Relaxed surfaces of O2FeLi (P63mc)

Miller indices refer to the conventional cell with roughly a = 3.0 Å, c = 19.9 Å. A slab's termination, or an adsorbate's site, needn't be the most stable one. Unless it was free, the lattice is the bulk crystal's, which may come from another functional.

A (0001) slab (8 Fe, 8 Li and 16 O atoms, net moment 39.5 μB), relaxed in r2SCAN with the first 18 atoms held:
32
Lattice="2.9661 0 0 0 5.1375 0 0 0 34.0834" pbc="T T F"
Li 0 1.713 12.241
Li 1.483 4.281 12.241
O 1.483 0.856 13.707
O 0 3.425 13.707
Fe 0 0 14.756
Fe 1.483 2.569 14.756
O 0 1.713 15.94
O 1.483 4.281 15.94
Li 1.483 0.856 17.042
Li 0 3.425 17.042
O 1.483 0.856 18.868
O 0 3.425 18.868
Fe 0 1.713 19.886
Fe 1.483 4.281 19.886
O 0 0 21.065
O 1.483 2.569 21.065
Li 1.483 0.856 22.213
Li 0 3.425 22.213
Li 1.483 2.628 7.909
O 0 1.782 8.738
O 1.483 4.233 8.849
Fe 1.483 0.815 9.809
Fe 0 3.443 9.978
O 0 0.022 11.024
O 1.483 2.544 11.052
O 0 1.703 23.612
O 1.483 4.326 23.637
Fe 1.483 2.587 24.616
Fe 0 5.097 24.794
O 0 3.363 25.754
O 1.483 0.917 25.884
Li 0 1.763 26.704

A (0001) slab (4 Fe, 4 Li and 8 O atoms, net moment 19.2 μB), relaxed in r2SCAN with the first 8 atoms held:
16
Lattice="2.9661 0 0 -1.4831 2.5688 0 0 0 32.6173" pbc="T T F"
O 0 1.713 12.23
Fe 1.483 0.856 13.249
O 0 0 14.428
Li 0 1.713 15.576
O 1.483 0.856 17.042
Fe 0 0 18.09
O 0 1.713 19.274
Li 1.483 0.856 20.376
O 0 1.713 7.228
Fe 0 0 8.083
O 1.483 0.856 9.322
Li 0 1.713 10.37
O 1.483 0.856 22.231
Fe 0 1.713 23.202
O 0 0 24.546
Li 1.483 0.856 25.269

A (10-10) slab (16 Fe, 16 Li and 32 O atoms, net moment 79 μB), relaxed in r2SCAN with the first 36 atoms held:
64
Lattice="2.9661 0 0 0 19.9434 0 0 0 27.84" pbc="T T F"
O 0 2.193 11.351
Fe 0 5.856 11.351
O 0 12.165 11.351
Fe 0 15.828 11.351
Li 1.483 3.341 12.208
O 1.483 7.04 12.208
Fe 1.483 10.986 12.208
O 1.483 14.779 12.208
Li 1.483 18.113 12.208
O 1.483 19.939 12.208
Fe 0 1.014 13.064
O 0 4.807 13.064
Li 0 8.142 13.064
O 0 9.967 13.064
Li 0 13.313 13.064
O 0 17.011 13.064
O 1.483 2.193 13.92
Fe 1.483 5.856 13.92
O 1.483 12.165 13.92
Fe 1.483 15.828 13.92
Li 0 3.341 14.776
O 0 7.04 14.776
Fe 0 10.986 14.776
O 0 14.779 14.776
Li 0 18.113 14.776
O 0 19.939 14.776
Fe 1.483 1.014 15.633
O 1.483 4.807 15.633
Li 1.483 8.142 15.633
O 1.483 9.967 15.633
Li 1.483 13.313 15.633
O 1.483 17.011 15.633
O 0 2.193 16.489
Fe 0 5.856 16.489
O 0 12.165 16.489
Fe 0 15.828 16.489
O 1.483 0.153 7.125
Li 1.483 18.218 7.251
Fe 0 0.984 7.965
O 0 17.074 8.005
O 1.483 2.177 8.777
Fe 1.483 16.024 8.847
O 0 14.867 9.595
O 0 0 9.653
Li 0 3.506 9.696
Li 0 18.14 9.731
Fe 1.483 1.054 10.489
O 1.483 4.923 10.509
O 1.483 17.08 10.54
Li 1.483 13.329 10.63
Li 1.483 3.357 17.21
O 1.483 7.109 17.3
O 1.483 14.895 17.331
Fe 1.483 11.026 17.351
Li 0 8.168 18.109
Li 0 13.478 18.144
O 0 4.895 18.245
O 0 9.972 18.187
Fe 1.483 6.052 18.993
O 1.483 12.149 19.063
O 0 7.103 19.835
Fe 0 10.956 19.875
Li 1.483 8.246 20.589
O 1.483 10.125 20.715

A (10-12) slab (20 Fe, 20 Li and 40 O atoms, net moment 98.3 μB), relaxed in r2SCAN with the first 32 atoms held:
80
Lattice="2.9661 0 0 0 20.5945 0 0 0 27.865" pbc="T T F"
Li 1.483 11.824 11.679
O 1.483 5.322 11.773
O 0 2.946 12.045
Li 0 16.686 12.048
O 1.483 0.201 12.222
O 0 10.499 12.222
O 0 18.454 12.503
O 1.483 15.405 12.602
Fe 1.483 9.143 12.757
Li 0 6.175 12.877
Fe 1.483 3.748 13.136
Fe 0 14.046 13.136
Li 0 1.099 13.338
O 0 7.944 13.332
Fe 1.483 19.227 13.586
O 1.483 12.816 13.703
Li 0 11.183 14.167
O 0 4.681 14.26
O 1.483 2.305 14.533
Li 1.483 16.045 14.535
O 1.483 9.858 14.71
O 0 20.155 14.71
O 1.483 17.814 14.991
O 0 14.765 15.09
Fe 0 8.503 15.245
Li 1.483 5.535 15.364
Fe 0 3.107 15.623
Fe 1.483 13.405 15.623
Li 1.483 0.458 15.825
O 1.483 7.303 15.82
Fe 0 18.586 16.074
O 0 12.176 16.191
Li 0 17.824 7.146
O 0 4.057 7.325
O 0 19.633 7.559
O 1.483 16.599 7.674
Fe 1.483 4.794 8.172
Fe 0 15.395 8.272
Fe 1.483 20.244 8.565
Li 0 2.514 8.698
O 1.483 14.094 8.723
O 0 5.846 9.258
Li 0 12.49 9.287
O 0 0.766 9.583
O 1.483 3.445 9.645
Li 1.483 17.264 9.608
O 1.483 11.118 9.745
Li 1.483 6.875 10.149
O 1.483 19.027 10.068
O 0 16.052 10.159
Fe 0 9.943 10.327
Fe 0 4.446 10.682
O 1.483 8.653 10.736
Fe 1.483 14.644 10.665
Li 1.483 1.792 10.883
Fe 0 19.878 11.106
O 0 13.401 11.213
O 1.483 4.139 16.716
Li 1.483 10.612 16.656
O 1.483 19.633 17.124
O 0 1.738 17.22
O 0 9.262 17.178
Li 0 15.408 17.242
O 1.483 14.09 17.574
O 0 17.294 17.622
Li 0 5.018 17.75
Fe 1.483 7.951 17.735
Fe 0 12.707 18.082
Li 0 20.537 18.06
Fe 1.483 2.789 18.154
O 0 6.727 18.31
Fe 1.483 18.299 18.608
O 1.483 11.611 18.67
Li 0 10.089 19.121
O 0 3.604 19.202
O 0 19.078 19.445
O 1.483 8.622 19.68
Li 1.483 4.51 20.226
Fe 0 7.282 20.182
O 1.483 6.286 20.809

A (10-11) slab (16 Fe, 16 Li and 32 O atoms, net moment 78.4 μB), relaxed in r2SCAN with the first 28 atoms held:
64
Lattice="2.9661 0 0 1.4831 20.1082 0 0 0 26.6872" pbc="T T F"
O 2.966 3.893 11.315
Fe 1.483 10.13 11.255
Li 2.966 7.2 11.741
O 1.483 13.892 11.739
O 1.483 1.191 11.83
O 2.966 9.011 11.974
Li 1.483 17.199 12.165
Fe 1.483 4.823 12.298
Li 2.966 12.328 12.401
O 1.483 19.01 12.399
Li 2.966 2.22 12.826
O 2.966 15.997 12.874
O 1.483 11.081 13.104
O 2.966 5.888 13.298
Fe 2.966 19.911 13.378
Fe 1.483 14.713 13.572
Fe 2.966 9.802 13.803
O 1.483 3.564 13.863
Li 1.483 6.872 14.289
O 2.966 13.564 14.287
O 2.966 0.863 14.378
O 1.483 8.683 14.522
Li 2.966 16.871 14.713
Fe 2.966 4.495 14.846
Li 1.483 12 14.949
O 2.966 18.682 14.946
Li 1.483 1.892 15.374
O 1.483 15.669 15.422
Li 1.483 17.777 7.195
O 1.483 19.631 7.37
O 2.966 16.588 7.84
Fe 1.483 0.272 8.281
Fe 1.483 15.463 8.57
O 1.483 4.483 8.92
O 2.966 1.395 9.194
O 2.966 14.223 9.186
Li 2.966 17.501 9.675
Fe 2.966 5.162 9.796
Li 1.483 2.664 9.901
O 2.966 19.293 9.896
Li 1.483 12.621 9.952
O 1.483 16.351 10.363
O 2.966 11.256 10.544
Fe 2.966 0.18 10.825
O 1.483 6.223 10.816
Fe 2.966 15.03 11.033
O 2.966 10.779 15.627
O 1.483 5.623 15.816
Fe 1.483 19.662 15.841
Fe 2.966 14.347 16.091
Fe 1.483 9.533 16.347
O 2.966 3.246 16.592
Li 2.966 6.607 16.731
O 1.483 13.325 16.816
O 1.483 0.48 16.861
O 2.966 8.383 17.056
Fe 1.483 4.421 17.394
Li 2.966 11.853 17.444
Li 2.966 1.524 17.452
O 1.483 10.439 18.184
O 2.966 5.355 18.343
Fe 2.966 9.163 18.849
Li 1.483 6.415 19.21
O 1.483 8.242 19.594
